Relaxed point defects in La2Ni2Sn (Immm)

Each is one defect in a periodic cell, named by the atoms that it adds and removes. Nearby atoms may have rearranged, and its site needn't be the most stable one. Unless it was free, the lattice is the bulk crystal's, which may come from another functional.

One La vacancy (La23Ni24Sn12), relaxed in r2SCAN:
59
Lattice="0 -5.7787 8.6681 0 0 17.3362 -13.336 0 34.6723" pbc="T T T"
Sn 0 -2.894 4.36
La 0 0 5.849
Ni 0 -4.397 8.58
Ni 0 -1.901 8.707
Sn -2.086 0 8.675
La -2.075 -3.097 10.487
La 0 0 11.281
Sn 0 -2.885 13.028
Ni -2.238 -1.22 13.02
Ni -2.286 -4.539 13.067
La -4.486 0 14.73
La 0 0 14.801
La -2.209 -2.918 15.595
Ni 0 -1.382 17.248
Ni -4.443 -1.794 17.342
Sn -2.323 0 17.294
Ni 0 -3.878 17.375
La -2.075 -2.682 19.155
La -4.525 0 19.91
Ni -2.238 -4.558 21.688
Sn -4.444 -2.898 21.655
Ni -6.668 -1.229 21.658
Ni -2.286 -1.24 21.736
La -8.947 0 23.442
La -4.389 0 23.442
La -6.668 -2.867 24.24
La -2.209 -2.86 24.263
Ni -4.443 -3.984 26.01
Ni -8.931 -1.549 26.011
Ni -4.405 -1.549 26.011
Sn -6.668 0 25.991
La -6.668 -2.85 27.76
La -9 0 28.518
La -4.336 0 28.518
Ni -6.668 -4.549 30.326
Sn -8.892 -2.881 30.323
Sn -4.444 -2.881 30.323
Ni -6.668 -1.216 30.281
La -8.85 0 32.066
La -6.668 -2.912 32.908
Sn -11.013 0 34.63
Ni -8.931 -4.229 34.679
Ni -4.405 -4.229 34.679
Ni -8.893 -1.794 34.678
Sn -6.668 0 34.651
La -6.668 -2.928 36.429
La -11.261 -2.682 36.491
La -8.811 0 37.247
Ni -6.668 -4.563 38.949
Ni -11.098 -4.558 39.024
Sn -8.892 -2.898 38.991
Ni -11.05 -1.24 39.072
La -11.127 -2.86 41.599
Ni -8.893 -3.984 43.346
Sn -11.25 0 43.348
La -11.261 -3.097 45.159
Ni -11.05 -4.539 47.74
Ni -11.098 -1.22 47.692
La -11.127 -2.918 50.267

One Ni vacancy (La24Ni23Sn12), relaxed in r2SCAN:
59
Lattice="0 -5.7787 8.6681 0 0 17.3362 -13.336 0 34.6723" pbc="T T T"
La 0 -0.05 2.593
Sn 0 -2.909 4.387
La 0 0 6.115
Ni 0 -1.273 8.668
La -2.25 -2.875 10.436
La 0 0 11.221
Sn 0 -2.909 12.949
Ni -2.216 -4.573 12.984
Ni -2.218 -1.238 12.982
La 0 -0.05 14.743
La -4.422 -0.014 14.766
La -2.217 -2.895 15.571
Sn -2.307 -5.76 17.336
Ni 0 -4.206 17.336
Ni 0 -1.788 17.336
Ni -4.42 -1.592 17.336
Sn -2.196 -0.016 17.336
La -2.217 -2.895 19.101
La -4.422 -0.014 19.906
Ni -2.216 -4.573 21.689
Sn -4.441 -2.891 21.684
Ni -6.668 -1.222 21.661
Ni -2.218 -1.238 21.691
La -6.668 -2.905 24.248
La -2.25 -2.875 24.236
Ni -4.434 -4.163 26.004
Ni -8.899 -1.73 26.004
Ni -4.437 -1.73 26.004
La -6.668 -2.905 27.761
Ni -6.668 -4.561 30.319
Sn -8.895 -2.891 30.325
Sn -4.441 -2.891 30.325
Ni -6.668 -1.222 30.347
La -8.856 -5.767 32.085
La -4.48 -5.767 32.085
La -8.914 -0.014 32.103
La -6.668 -2.876 32.9
Sn -6.668 -5.775 34.672
Ni -8.874 -4.032 34.672
Ni -4.462 -4.032 34.672
Ni -8.916 -1.592 34.672
Sn -11.14 -0.016 34.672
Sn -6.668 -0.007 34.672
La -11.119 -2.895 36.437
La -6.668 -2.876 36.444
La -8.914 -0.014 37.242
La -8.856 -5.767 37.26
La -4.48 -5.767 37.26
Ni -11.12 -4.573 39.025
Ni -6.668 -4.561 39.026
Sn -8.895 -2.891 39.02
Ni -11.118 -1.238 39.027
La -11.086 -2.875 41.572
Ni -8.902 -4.163 43.34
La -11.086 -2.875 45.109
Ni -11.12 -4.573 47.656
Ni -11.118 -1.238 47.654
La -11.119 -2.895 50.244
Sn -11.029 -5.76 52.008

One Sn vacancy (La24Ni24Sn11), relaxed in r2SCAN:
59
Lattice="0 -5.7787 8.6681 0 0 17.3362 -13.336 0 34.6723" pbc="T T T"
Sn 0 -2.889 4.334
Sn -2.196 0 8.668
Ni 0 -4.1 8.776
Ni 0 -1.679 8.776
La -2.288 -2.889 10.479
La 0 -5.686 11.283
La 0 -0.093 11.283
Ni -2.341 -4.405 13.002
Ni -2.341 -1.374 13.002
La 0 -5.686 14.722
La 0 -0.093 14.722
La -2.288 -2.889 15.525
Ni 0 -4.1 17.228
Ni 0 -1.679 17.228
Ni -4.42 -1.668 17.334
Sn -6.668 0 17.336
Sn -2.196 0 17.336
La -2.157 -2.889 19.067
La -4.441 -0.011 19.902
Ni -2.181 -4.743 21.67
Sn -4.331 -2.889 21.67
Ni -6.668 -1.43 21.67
Ni -2.181 -1.036 21.67
La -4.441 -5.768 23.438
La -8.895 -0.011 23.438
La -4.441 -0.011 23.438
La -6.668 -2.889 24.213
La -2.157 -2.889 24.273
Ni -4.42 -4.111 26.006
Ni -8.916 -1.668 26.006
Ni -4.42 -1.668 26.006
Sn -6.668 0 26.004
La -6.668 -2.889 27.705
Ni -6.668 -4.765 30.338
Sn -8.734 -2.889 30.338
Sn -4.602 -2.889 30.338
Ni -6.668 -1.013 30.338
La -6.668 -2.889 32.972
Ni -8.916 -4.111 34.67
Ni -4.42 -4.111 34.67
Ni -8.916 -1.668 34.67
Sn -11.14 0 34.672
La -11.179 -2.889 36.403
La -6.668 -2.889 36.464
La -8.895 -5.768 37.239
La -4.441 -5.768 37.239
La -8.895 -0.011 37.239
Ni -11.155 -4.743 39.006
Ni -6.668 -4.349 39.006
Sn -9.005 -2.889 39.006
Ni -11.155 -1.036 39.006
La -8.895 -5.768 40.774
La -11.179 -2.889 41.61
Ni -8.916 -4.111 43.342
Sn -11.14 0 43.34
La -11.048 -2.889 45.152
Ni -10.995 -4.405 47.674
Ni -10.995 -1.374 47.674
La -11.048 -2.889 50.197
